Relaxed structures from a DFT study of the 180° domain wall on (10-10) in wurtzite Al0.500Sc0.250Ga0.250N

They can include metastable forms and reference structures, such as a clean host or a free molecule. Learned potentials proposed many of the starting structures, and made any amorphous part.

The alloy with the wall at one place (54 Al, 27 Ga, 108 N and 27 Sc atoms), relaxed in r2SCAN+rVV10:
216
Lattice="10.1656 0 -0.0117 0 9.6951 0.0021 -0.0297 1.623 25.2342" pbc="T T T"
N 2.862 2.256 0.841
Al 4.765 2.324 0.898
N 2.763 5.688 0.902
N 2.608 8.73 0.902
Al 4.607 8.808 0.945
Sc 10.038 8.755 0.915
N 7.917 8.861 0.862
N 7.829 2.374 1.028
Al 9.743 2.443 0.99
Ga 4.737 5.543 0.999
Al 9.817 5.534 1.031
N 7.894 5.458 1.054
N 5.293 0.703 1.673
Ga 2.183 0.736 1.79
Ga 7.238 0.71 1.792
N 0.246 0.889 1.762
Sc 2.194 3.949 1.803
N 5.342 3.89 1.867
Al 7.259 3.93 1.929
N 0.125 3.966 1.934
Al 2.175 7.151 1.903
N 5.194 7.235 1.867
Sc 7.297 7.211 1.919
N 0.262 7.023 2.026
N 2.735 0.582 3.65
Sc 4.861 0.681 3.685
Sc 9.787 0.73 3.706
Ga 4.75 4.03 3.749
Al 9.753 3.992 3.743
N 2.829 4.072 3.731
Al 4.685 7.14 3.715
N 2.777 7.193 3.735
N 7.652 0.679 3.777
N 7.828 3.989 3.769
Al 9.822 7.112 3.813
N 7.94 7.155 3.909
N 0.221 2.456 4.625
N 5.38 5.628 4.644
N 5.414 8.616 4.566
Al 2.151 8.769 4.622
Sc 2.296 2.34 4.675
N 5.218 2.445 4.748
Ga 7.21 2.385 4.726
N 0.173 5.529 4.713
Ga 2.138 5.578 4.682
Al 7.284 5.574 4.722
N 0.243 8.682 4.709
Al 7.278 8.722 4.705
N 2.745 8.91 6.41
N 2.818 5.43 6.512
Ga 4.755 5.532 6.524
Al 9.76 5.578 6.516
N 7.81 8.743 6.55
Al 9.765 8.725 6.503
Sc 4.812 8.764 6.502
Ga 4.666 2.406 6.614
N 7.822 2.402 6.583
Sc 9.903 2.359 6.599
N 7.835 5.539 6.562
N 2.659 2.301 6.717
N 5.362 0.806 7.401
N 0.124 7.156 7.377
Sc 2.197 7.19 7.419
N 0.226 0.516 7.493
Al 2.132 0.647 7.481
Ga 7.29 0.737 7.452
Al 2.193 3.946 7.502
N 5.356 3.979 7.518
Al 7.241 3.974 7.479
N 0.309 4.142 7.499
Al 7.259 7.123 7.495
N 5.342 7.075 7.587
N 2.893 3.817 9.249
N 2.699 0.632 9.297
N 7.878 0.726 9.342
Al 9.795 0.661 9.273
Al 4.769 3.945 9.324
N 7.812 4 9.313
Ga 9.778 4.011 9.286
N 7.75 7.112 9.348
Sc 4.766 0.742 9.355
Al 4.724 7.168 9.378
Sc 9.825 7.17 9.398
N 2.81 7.322 9.391
N 0.137 2.304 9.998
Ga 2.118 2.277 10.121
Al 7.395 2.372 10.201
N 5.495 2.465 10.194
Al 7.17 5.543 10.232
Ga 7.268 8.783 10.247
N 0.278 5.454 10.346
Sc 2.393 5.532 10.303
N 5.186 5.557 10.272
N 5.3 8.687 10.291
Al 2.177 8.837 10.3
N 0.254 8.937 10.326
N 2.203 2.239 12.059
Sc 0.057 2.302 12.091
N 7.679 2.345 12.144
N 7.291 5.519 12.142
Sc 5.461 2.344 12.202
Al 0.343 5.605 12.199
Al 5.357 5.59 12.186
N 2.261 8.75 12.224
Al 0.33 8.792 12.194
Ga 5.362 8.752 12.234
N 7.341 8.843 12.214
N 2.231 5.691 12.325
N 9.841 7.191 12.866
N 4.763 4.049 13.027
Ga 7.922 7.168 13.006
Al 8.019 4.02 13.087
N 4.8 7.14 13.128
Al 2.883 7.209 13.138
N 4.751 10.337 13.145
Ga 2.804 10.402 13.084
Al 7.989 10.368 13.106
Sc 2.698 3.915 13.157
N 9.937 4.111 13.159
N 9.855 10.236 13.167
N 7.436 3.96 14.901
Sc 0.162 7.183 14.91
N 2.226 7.156 14.918
Al 5.451 7.205 14.928
Al 0.293 10.452 14.944
N 7.352 10.474 14.901
N 2.181 10.584 14.95
Al 0.27 3.957 15.004
Sc 5.359 3.981 14.968
N 7.412 7.145 14.955
Ga 5.393 10.393 14.987
N 2.183 3.927 15.188
N 9.798 2.336 15.689
Al 7.926 2.354 15.817
N 4.759 5.721 15.822
N 4.871 8.742 15.835
Al 7.938 5.515 15.894
N 9.834 5.47 15.94
Ga 2.813 5.605 15.927
Sc 2.786 8.844 15.931
Ga 7.958 8.861 15.867
Al 2.829 2.345 15.979
N 4.73 2.268 15.963
N 9.956 8.93 15.973
Sc 0.215 2.343 17.69
Al 5.383 2.297 17.743
N 7.334 2.373 17.68
N 7.296 5.474 17.666
Ga 5.371 8.821 17.715
N 7.31 8.878 17.686
N 2.302 2.325 17.818
Ga 0.353 5.585 17.767
Sc 5.227 5.559 17.796
Al 0.329 8.797 17.806
N 2.377 5.573 17.883
N 2.218 8.814 17.952
N 4.75 10.434 18.544
Al 7.86 3.961 18.634
N 9.745 4.048 18.623
N 9.846 10.315 18.641
Sc 7.882 7.176 18.706
N 9.962 7.21 18.683
Al 2.865 10.433 18.716
Ga 7.915 10.439 18.654
N 4.779 3.769 18.785
Al 2.885 3.888 18.753
Al 2.829 7.231 18.801
N 4.746 7.302 18.773
N 7.307 4.016 20.491
Sc 5.288 10.434 20.537
N 2.35 3.959 20.579
Al 5.374 3.95 20.588
Sc 0.255 4.054 20.557
Ga 0.304 7.176 20.614
N 2.271 7.169 20.622
Ga 5.38 7.174 20.615
Sc 0.287 10.388 20.599
N 7.408 10.372 20.554
N 2.448 10.46 20.591
N 7.331 7.195 20.725
N 4.748 5.532 21.445
Al 2.92 2.391 21.518
Ga 7.849 2.368 21.475
N 9.781 2.392 21.464
Al 2.859 5.565 21.489
Al 7.904 5.562 21.503
N 4.688 8.724 21.476
Al 2.835 8.789 21.479
Al 7.944 8.808 21.532
N 4.82 2.467 21.613
N 9.792 5.677 21.645
N 9.837 8.696 21.591
N 2.307 2.374 23.319
N 7.279 5.45 23.25
N 2.234 5.535 23.318
Ga 5.363 5.508 23.312
N 2.254 8.856 23.299
N 7.346 8.948 23.308
N 7.306 2.325 23.39
Sc 0.239 2.441 23.404
Al 5.375 2.383 23.424
Al 0.313 5.655 23.438
Al 0.323 8.747 23.374
Sc 5.291 8.852 23.407
N 9.866 10.319 24.119
Al 2.885 3.947 24.198
Ga 2.81 7.197 24.209
Sc 7.855 7.164 24.238
Al 7.958 10.448 24.212
Al 2.771 10.463 24.216
N 4.797 3.953 24.251
Ga 7.865 3.967 24.281
N 4.837 7.075 24.306
N 4.664 10.574 24.321
N 9.843 4.174 24.366
N 9.991 7.225 24.359

The alloy with the wall at one place (54 Al, 27 Ga, 108 N and 27 Sc atoms), relaxed in r2SCAN+rVV10:
216
Lattice="10.1656 0 0 0 9.6951 0 -0.0588 1.6285 25.2338" pbc="T T T"
N 2.867 2.262 0.839
Al 4.77 2.328 0.9
N 2.768 5.691 0.902
N 2.614 8.737 0.904
Al 4.612 8.814 0.947
Sc 10.043 8.762 0.929
N 7.923 8.867 0.866
N 7.833 2.379 1.029
Al 9.747 2.447 1.002
Ga 4.742 5.547 0.997
Al 9.821 5.537 1.046
N 7.899 5.463 1.059
N 5.295 0.709 1.678
Ga 2.189 0.743 1.79
Ga 7.24 0.716 1.793
N 0.253 0.897 1.762
Sc 2.199 3.952 1.803
N 5.345 3.897 1.867
Al 7.262 3.935 1.931
N 0.129 3.967 1.937
Al 2.178 7.156 1.899
N 5.202 7.238 1.863
Sc 7.304 7.216 1.922
N 0.266 7.029 2.025
N 2.736 0.601 3.653
Sc 4.863 0.694 3.695
Sc 9.794 0.743 3.717
N 2.829 4.075 3.735
Al 4.692 7.147 3.708
N 2.783 7.202 3.73
N 7.659 0.69 3.777
Ga 4.751 4.04 3.75
N 7.832 3.995 3.773
Al 9.758 3.994 3.759
Al 9.829 7.122 3.826
N 7.947 7.163 3.918
N 0.214 2.461 4.647
N 5.378 5.64 4.649
N 5.424 8.621 4.555
Al 2.16 8.78 4.612
Sc 2.29 2.351 4.688
Ga 7.208 2.391 4.725
N 5.224 2.463 4.744
N 0.181 5.535 4.702
Ga 2.145 5.588 4.676
Al 7.279 5.58 4.719
N 0.255 8.697 4.705
Al 7.284 8.736 4.699
N 2.769 8.91 6.397
N 2.826 5.446 6.512
Ga 4.763 5.551 6.545
Al 9.74 5.568 6.505
Sc 4.822 8.73 6.494
N 7.831 8.775 6.546
Al 9.774 8.756 6.511
Sc 9.873 2.338 6.642
Ga 4.666 2.433 6.614
N 7.802 2.392 6.596
N 7.838 5.532 6.557
N 2.694 2.33 6.735
N 5.307 0.797 7.332
N 0.057 7.157 7.33
Al 2.21 0.659 7.447
N 0.267 4.133 7.449
Sc 2.145 7.201 7.384
N 0.296 0.514 7.492
Ga 7.265 0.737 7.451
Al 2.168 3.969 7.464
N 5.345 3.993 7.505
Al 7.251 3.973 7.47
Al 7.35 7.138 7.472
N 5.42 7.075 7.591
N 2.271 3.911 9.334
N 2.382 0.633 9.367
Al 0.393 0.682 9.364
Sc 5.19 0.688 9.357
N 7.31 0.751 9.417
N 7.363 3.94 9.392
Ga 0.295 3.963 9.377
Al 5.439 4.006 9.395
N 7.534 7.156 9.422
Sc 10.141 7.204 9.41
N 2.102 7.302 9.41
Al 5.531 7.132 9.462
N 9.854 2.274 10.031
Ga 2.847 2.329 10.24
Al 7.985 2.332 10.187
N 4.79 2.482 10.227
Sc 2.863 5.625 10.283
N 4.978 5.577 10.317
N 4.728 8.59 10.347
Al 2.817 8.744 10.345
N 9.802 5.413 10.429
Al 7.916 5.478 10.352
Ga 7.947 8.892 10.355
N 9.891 9.007 10.417
N 2.191 2.229 12.062
Sc 0.095 2.279 12.109
Sc 5.488 2.345 12.136
N 7.68 2.339 12.14
N 7.33 5.509 12.173
Al 0.306 5.596 12.169
Al 5.423 5.581 12.166
N 2.182 5.691 12.213
N 2.252 8.75 12.186
Ga 5.359 8.738 12.192
Al 0.339 8.795 12.178
N 7.308 8.84 12.204
N 9.851 7.195 12.889
N 4.778 4.038 13.005
Ga 7.926 7.173 13.036
Sc 2.694 3.936 13.124
Al 8.042 3.995 13.117
N 4.803 7.122 13.121
Al 2.866 7.183 13.109
Ga 2.814 10.397 13.089
N 4.769 10.351 13.119
Al 7.985 10.368 13.123
N 9.966 4.091 13.188
N 9.857 10.226 13.203
N 7.442 3.944 14.916
N 2.233 7.128 14.891
Sc 0.167 7.168 14.911
Al 5.448 7.194 14.92
N 7.357 10.465 14.913
Al 0.289 3.943 15.013
Sc 5.36 3.964 14.951
N 7.415 7.139 14.967
Al 0.299 10.438 14.958
Ga 5.396 10.387 14.972
N 2.19 10.563 14.951
N 2.205 3.915 15.167
N 9.81 2.325 15.717
Al 7.935 2.343 15.831
N 4.77 5.705 15.819
N 4.872 8.734 15.827
Al 7.944 5.502 15.901
Ga 2.826 5.589 15.921
Sc 2.789 8.819 15.922
Ga 7.965 8.852 15.876
Al 2.841 2.333 15.972
N 4.74 2.257 15.961
N 9.842 5.456 15.957
N 9.965 8.914 15.994
Sc 0.223 2.335 17.702
Al 5.389 2.289 17.741
N 7.341 2.365 17.69
N 7.305 5.467 17.672
Ga 5.375 8.815 17.709
N 7.314 8.872 17.692
N 2.311 2.32 17.812
Ga 0.358 5.578 17.77
Sc 5.236 5.55 17.793
Al 0.337 8.788 17.811
N 2.384 5.566 17.877
N 2.227 8.805 17.947
N 4.756 10.427 18.543
Al 7.867 3.954 18.64
N 9.752 4.043 18.641
Sc 7.888 7.17 18.71
N 9.969 7.202 18.7
N 9.853 10.304 18.66
Al 2.872 10.425 18.712
Ga 7.92 10.431 18.66
N 4.786 3.762 18.785
Al 2.892 3.881 18.751
Al 2.837 7.223 18.799
N 4.753 7.295 18.77
N 7.312 4.013 20.495
Sc 5.293 10.431 20.535
Al 5.38 3.947 20.588
N 2.357 3.956 20.577
Sc 0.262 4.052 20.561
Ga 0.31 7.172 20.616
N 2.277 7.166 20.621
Ga 5.386 7.171 20.613
Sc 0.294 10.384 20.604
N 7.413 10.369 20.559
N 2.455 10.457 20.589
N 7.336 7.192 20.728
N 4.754 5.53 21.444
Al 2.926 2.388 21.517
Ga 7.854 2.365 21.477
N 9.787 2.389 21.479
Al 2.865 5.563 21.488
Al 7.909 5.56 21.506
N 4.694 8.721 21.475
Al 2.841 8.786 21.478
Al 7.95 8.805 21.535
N 4.826 2.465 21.614
N 9.843 8.692 21.606
N 9.797 5.675 21.66
N 2.313 2.374 23.319
N 2.239 5.535 23.318
Ga 5.368 5.509 23.312
N 7.284 5.45 23.253
N 2.259 8.857 23.299
N 7.351 8.948 23.312
N 7.311 2.325 23.393
Sc 0.245 2.441 23.406
Al 5.38 2.383 23.425
Al 0.318 5.655 23.439
Al 0.329 8.746 23.377
Sc 5.296 8.854 23.406
N 9.871 10.319 24.133
Al 2.891 3.948 24.196
Ga 2.815 7.197 24.208
Sc 7.858 7.164 24.242
Al 7.962 10.448 24.215
Al 2.777 10.464 24.217
N 4.802 3.954 24.252
Ga 7.87 3.967 24.282
N 4.842 7.076 24.305
N 4.67 10.575 24.323
N 9.847 4.175 24.378
N 9.996 7.225 24.374

The alloy with the wall at one place (54 Al, 27 Ga, 108 N and 27 Sc atoms), relaxed in r2SCAN+rVV10:
216
Lattice="10.1656 0 0 0 9.6951 0 -0.0588 1.6285 25.2338" pbc="T T T"
N 2.87 2.259 0.842
Al 4.772 2.326 0.9
N 2.77 5.69 0.906
N 2.615 8.733 0.905
Al 4.614 8.811 0.947
Sc 10.047 8.757 0.933
N 7.927 8.864 0.869
N 7.837 2.378 1.032
Al 9.75 2.446 1.005
Ga 4.744 5.544 1.001
Al 9.823 5.537 1.048
N 7.901 5.462 1.06
N 5.301 0.706 1.674
Ga 2.191 0.739 1.792
Ga 7.245 0.713 1.795
N 0.255 0.893 1.764
Sc 2.2 3.951 1.804
N 5.35 3.892 1.868
Al 7.266 3.933 1.933
N 0.131 3.969 1.938
Al 2.182 7.154 1.906
N 5.201 7.236 1.866
Sc 7.304 7.214 1.924
N 0.269 7.025 2.033
N 2.743 0.588 3.652
Sc 4.87 0.687 3.685
Sc 9.793 0.737 3.719
Ga 4.755 4.035 3.748
N 2.835 4.077 3.732
Al 4.692 7.144 3.712
N 2.783 7.199 3.739
N 7.659 0.685 3.78
N 7.834 3.992 3.773
Al 9.759 3.995 3.757
Al 9.829 7.116 3.833
N 7.948 7.159 3.915
N 0.231 2.461 4.626
N 5.387 5.634 4.644
N 5.425 8.618 4.558
Al 2.156 8.777 4.623
Sc 2.307 2.345 4.681
Ga 7.213 2.39 4.731
N 5.221 2.452 4.748
N 0.177 5.53 4.721
Ga 2.142 5.582 4.682
Al 7.292 5.577 4.729
N 0.249 8.691 4.714
Al 7.288 8.727 4.708
N 2.748 8.926 6.41
N 2.82 5.434 6.509
Ga 4.757 5.538 6.519
Al 9.765 5.578 6.537
Al 9.773 8.736 6.52
Sc 4.815 8.766 6.487
Ga 4.672 2.414 6.615
N 7.827 2.407 6.585
Sc 9.904 2.366 6.608
N 7.841 5.542 6.571
N 7.821 8.746 6.554
N 2.664 2.312 6.728
N 5.378 0.804 7.371
N 0.145 7.161 7.367
Sc 2.219 7.198 7.416
N 0.222 0.533 7.515
Al 2.132 0.659 7.489
Ga 7.307 0.741 7.462
Al 2.195 3.958 7.51
N 5.359 3.99 7.513
Al 7.246 3.974 7.492
N 0.306 4.138 7.524
Al 7.259 7.128 7.502
N 5.337 7.083 7.588
N 2.702 0.637 9.298
Sc 4.778 0.705 9.31
Al 9.8 0.683 9.317
N 2.886 3.866 9.261
Al 4.772 3.976 9.314
N 7.8 3.974 9.329
Ga 9.767 3.979 9.322
N 7.761 7.12 9.342
N 7.867 0.737 9.364
Al 4.74 7.156 9.388
Sc 9.831 7.184 9.38
N 2.807 7.319 9.397
N 0.185 2.303 10.097
Ga 2.143 2.293 10.143
N 5.426 2.446 10.151
Al 7.293 2.366 10.234
Sc 2.293 5.548 10.312
Al 7.205 5.546 10.263
N 5.265 5.564 10.289
N 5.326 8.674 10.332
Al 2.167 8.845 10.317
Ga 7.257 8.776 10.287
N 0.267 8.938 10.344
N 0.223 5.457 10.376
N 2.658 2.273 12.042
Sc 4.784 2.302 12.078
N 7.731 2.344 12.121
N 7.858 5.517 12.081
Al 9.775 5.556 12.138
Al 4.772 5.655 12.148
N 7.913 8.835 12.141
Al 9.803 8.812 12.111
Sc 9.873 2.353 12.153
N 2.914 5.732 12.247
Ga 4.71 8.73 12.191
N 2.75 8.775 12.161
N 0.203 7.188 12.825
Al 7.243 3.97 13.011
N 5.292 4.065 12.961
Al 2.114 7.205 13.022
Ga 7.345 7.18 12.992
Ga 2.154 10.391 13.045
Al 7.285 10.398 13.031
Sc 2.321 4.005 13.146
N 5.389 7.161 13.08
N 0.162 10.283 13.127
N 5.38 10.301 13.072
N 0.226 4.108 13.164
N 7.38 3.953 14.918
N 2.132 7.118 14.906
Sc 0.029 7.173 14.913
N 7.411 10.471 14.937
Al 0.311 3.954 15.037
Sc 5.278 3.975 14.992
N 7.514 7.146 15
Al 5.507 7.211 14.961
Ga 5.418 10.383 15.019
Al 0.295 10.455 14.99
N 2.211 10.566 15.001
N 2.275 3.918 15.219
N 9.813 2.35 15.708
Al 7.937 2.365 15.807
N 4.757 5.754 15.822
N 4.874 8.733 15.83
Al 7.941 5.475 15.902
Ga 2.815 5.631 15.926
Sc 2.778 8.791 15.898
Ga 7.985 8.886 15.893
N 4.752 2.235 15.983
Al 2.863 2.319 16.003
N 9.834 5.433 15.969
N 9.966 8.939 15.999
Sc 0.22 2.343 17.706
N 7.356 2.372 17.691
N 7.301 5.468 17.677
Ga 5.372 8.821 17.721
N 7.311 8.879 17.701
N 2.308 2.322 17.832
Al 5.409 2.29 17.756
Ga 0.363 5.582 17.777
Sc 5.234 5.562 17.799
Al 0.349 8.795 17.812
N 2.385 5.576 17.886
N 2.238 8.808 17.941
Al 7.869 3.959 18.647
N 4.761 10.432 18.556
N 9.755 4.048 18.651
Sc 7.89 7.174 18.708
N 9.972 7.209 18.697
N 9.859 10.309 18.662
Al 2.876 10.426 18.717
Ga 7.926 10.437 18.664
N 4.79 3.768 18.784
Al 2.894 3.886 18.756
Al 2.837 7.23 18.805
N 4.754 7.3 18.779
N 7.314 4.014 20.5
Sc 5.298 10.431 20.546
Al 5.382 3.95 20.591
N 2.362 3.959 20.582
Sc 0.268 4.054 20.569
Ga 0.312 7.176 20.617
N 2.279 7.17 20.626
Ga 5.391 7.173 20.62
Sc 0.297 10.388 20.608
N 7.418 10.373 20.564
N 2.457 10.456 20.595
N 7.341 7.195 20.729
N 4.757 5.532 21.448
Al 2.929 2.389 21.52
Ga 7.858 2.368 21.483
N 9.79 2.392 21.485
Al 2.869 5.566 21.492
Al 7.912 5.562 21.508
N 4.697 8.721 21.483
Al 2.844 8.788 21.484
Al 7.954 8.807 21.537
N 4.828 2.467 21.617
N 9.846 8.695 21.608
N 9.799 5.679 21.663
N 2.315 2.374 23.322
N 2.242 5.536 23.321
Ga 5.371 5.509 23.315
N 7.287 5.451 23.255
N 2.261 8.856 23.303
N 7.354 8.949 23.314
N 7.314 2.326 23.397
Sc 0.248 2.442 23.412
Al 5.383 2.384 23.428
Al 0.321 5.657 23.443
Al 0.331 8.747 23.379
Sc 5.3 8.853 23.412
N 9.874 10.319 24.137
Al 2.893 3.948 24.199
Ga 2.817 7.198 24.212
Sc 7.862 7.165 24.243
Al 7.966 10.448 24.218
Al 2.779 10.464 24.219
N 4.804 3.954 24.253
Ga 7.873 3.968 24.286
N 4.844 7.076 24.309
N 4.672 10.576 24.324
N 9.851 4.176 24.381
N 9.999 7.226 24.377

The alloy with the wall at one place (54 Al, 27 Ga, 108 N and 27 Sc atoms), relaxed in r2SCAN+rVV10:
216
Lattice="10.1656 0 0 0 9.6951 0 -0.0588 1.6285 25.2338" pbc="T T T"
N 2.865 2.258 0.844
Al 4.768 2.326 0.9
N 2.766 5.69 0.904
N 2.61 8.733 0.905
Al 4.608 8.81 0.947
Sc 10.043 8.757 0.934
N 7.923 8.863 0.871
N 7.833 2.377 1.032
Al 9.746 2.444 1.005
Ga 4.74 5.544 0.999
Al 9.819 5.536 1.05
N 7.897 5.461 1.064
N 5.296 0.705 1.673
Ga 2.187 0.738 1.793
Ga 7.241 0.713 1.796
N 0.25 0.892 1.768
Sc 2.196 3.951 1.804
N 5.346 3.892 1.868
Al 7.262 3.932 1.934
N 0.127 3.966 1.939
Al 2.178 7.153 1.905
N 5.197 7.236 1.866
Sc 7.299 7.213 1.926
N 0.266 7.025 2.034
N 2.74 0.588 3.653
Sc 4.867 0.687 3.685
Sc 9.788 0.738 3.721
Ga 4.752 4.035 3.748
N 2.831 4.076 3.732
Al 4.688 7.143 3.712
N 2.78 7.199 3.738
N 7.654 0.685 3.782
N 7.831 3.991 3.775
Al 9.755 3.994 3.759
Al 9.825 7.116 3.832
N 7.945 7.158 3.917
N 0.226 2.461 4.633
N 5.384 5.633 4.643
N 5.421 8.618 4.559
Al 2.154 8.777 4.623
Sc 2.302 2.345 4.68
Ga 7.211 2.39 4.735
N 5.218 2.452 4.749
N 0.174 5.53 4.72
Ga 2.14 5.582 4.681
Al 7.289 5.577 4.73
N 0.246 8.691 4.713
Al 7.285 8.727 4.71
N 2.747 8.926 6.41
N 2.818 5.434 6.506
Ga 4.756 5.537 6.519
Al 9.762 5.578 6.535
Al 9.771 8.734 6.518
Sc 4.815 8.768 6.488
Ga 4.668 2.414 6.614
N 7.827 2.407 6.591
Sc 9.904 2.365 6.617
N 7.838 5.543 6.573
N 7.817 8.746 6.555
N 2.659 2.311 6.727
N 5.377 0.807 7.374
N 0.148 7.161 7.362
Sc 2.222 7.198 7.416
N 0.221 0.525 7.519
Al 2.131 0.657 7.49
Ga 7.307 0.741 7.469
Al 2.192 3.959 7.507
N 5.359 3.988 7.512
Al 7.246 3.975 7.498
N 0.302 4.143 7.529
Al 7.255 7.128 7.503
N 5.334 7.083 7.588
N 2.701 0.638 9.299
Sc 4.778 0.711 9.312
Al 9.797 0.677 9.32
N 2.887 3.866 9.252
Al 4.772 3.976 9.31
N 7.795 3.978 9.338
Ga 9.76 3.989 9.328
N 7.76 7.122 9.34
N 7.867 0.737 9.37
Al 4.74 7.157 9.389
Sc 9.827 7.188 9.37
N 2.808 7.321 9.399
N 0.187 2.304 10.075
Ga 2.146 2.298 10.141
N 5.421 2.45 10.166
Al 7.292 2.366 10.247
Sc 2.289 5.542 10.305
N 5.262 5.56 10.282
Al 7.203 5.555 10.276
N 5.34 8.679 10.322
Al 2.166 8.847 10.32
Ga 7.273 8.773 10.306
N 0.215 5.473 10.389
N 0.261 8.931 10.364
N 2.622 2.297 12.045
Sc 4.777 2.326 12.09
N 7.749 2.332 12.124
Sc 9.876 2.322 12.118
Al 4.775 5.613 12.135
N 7.837 5.557 12.094
Al 9.749 5.593 12.146
N 2.759 8.789 12.148
Al 9.822 8.783 12.142
N 2.903 5.67 12.238
Ga 4.72 8.759 12.162
N 7.916 8.816 12.165
N 0.277 7.176 12.912
Al 7.288 3.974 13.035
N 5.384 4.06 12.979
Al 2.178 7.197 13.025
N 5.314 7.162 13.069
Ga 7.258 7.185 13.059
N 5.419 10.314 13.104
Ga 2.136 10.393 13.07
Al 7.304 10.397 13.063
Sc 2.172 4.001 13.159
N 0.093 4.097 13.153
N 0.192 10.266 13.155
N 2.75 7.112 14.841
Al 4.678 7.167 14.843
N 7.789 3.966 14.93
Ga 4.738 10.449 14.921
N 7.897 10.44 14.895
N 2.802 10.624 14.889
Sc 4.847 3.932 14.956
Al 9.728 3.974 14.952
N 7.819 7.165 14.953
Sc 9.913 7.213 14.952
Al 9.813 10.392 14.953
N 2.799 3.911 15.12
N 0.195 2.352 15.652
Al 7.336 2.313 15.833
Al 7.22 5.587 15.829
N 5.329 5.715 15.756
N 5.106 8.748 15.788
Ga 7.198 8.827 15.76
N 5.464 2.222 15.918
Al 2.121 2.372 15.878
N 0.247 5.457 15.914
Ga 2.241 5.549 15.897
Sc 2.437 8.863 15.919
N 0.301 8.931 15.952
Sc 0.049 2.339 17.722
N 7.277 5.48 17.712
N 7.252 8.881 17.688
N 2.199 2.333 17.798
Al 5.471 2.292 17.783
N 7.466 2.373 17.774
Ga 0.352 5.592 17.83
Sc 5.155 5.557 17.788
Al 0.382 8.788 17.826
Ga 5.29 8.829 17.755
N 2.449 5.573 17.889
N 2.275 8.81 18.007
N 4.724 10.471 18.531
Al 2.878 3.859 18.726
Al 7.869 4 18.674
N 9.742 4.091 18.673
Sc 7.873 7.188 18.684
N 9.969 7.218 18.696
N 9.839 10.261 18.668
Ga 7.918 10.386 18.678
Al 2.844 10.47 18.7
N 4.783 3.742 18.774
Al 2.847 7.225 18.825
N 4.749 7.298 18.791
N 7.3 4.016 20.516
Sc 5.266 10.435 20.537
Al 5.372 3.947 20.589
N 2.365 3.956 20.571
Sc 0.273 4.052 20.579
Ga 0.301 7.176 20.625
N 2.268 7.163 20.636
Ga 5.396 7.171 20.625
Sc 0.301 10.379 20.604
N 7.388 10.36 20.57
N 2.458 10.468 20.593
N 7.342 7.194 20.724
N 4.751 5.531 21.446
Al 2.923 2.393 21.523
Ga 7.843 2.361 21.476
N 9.778 2.381 21.47
Al 2.864 5.562 21.491
Al 7.906 5.562 21.511
N 4.689 8.721 21.478
Al 2.837 8.788 21.479
Al 7.943 8.805 21.541
N 4.822 2.466 21.62
N 9.838 8.696 21.612
N 9.794 5.675 21.667
N 2.304 2.375 23.322
N 2.237 5.532 23.322
Ga 5.365 5.507 23.315
N 7.281 5.453 23.259
N 2.255 8.857 23.301
N 7.347 8.945 23.319
N 7.31 2.323 23.397
Sc 0.235 2.437 23.404
Al 5.379 2.383 23.429
Al 0.317 5.655 23.446
Al 0.326 8.745 23.381
Sc 5.293 8.854 23.409
N 9.868 10.318 24.138
Al 2.886 3.946 24.201
Ga 2.812 7.197 24.21
Sc 7.856 7.164 24.247
Al 7.96 10.446 24.22
Al 2.772 10.464 24.218
N 4.798 3.953 24.253
Ga 7.868 3.967 24.285
N 4.838 7.076 24.307
N 4.665 10.575 24.324
N 9.846 4.171 24.381
N 9.995 7.224 24.379
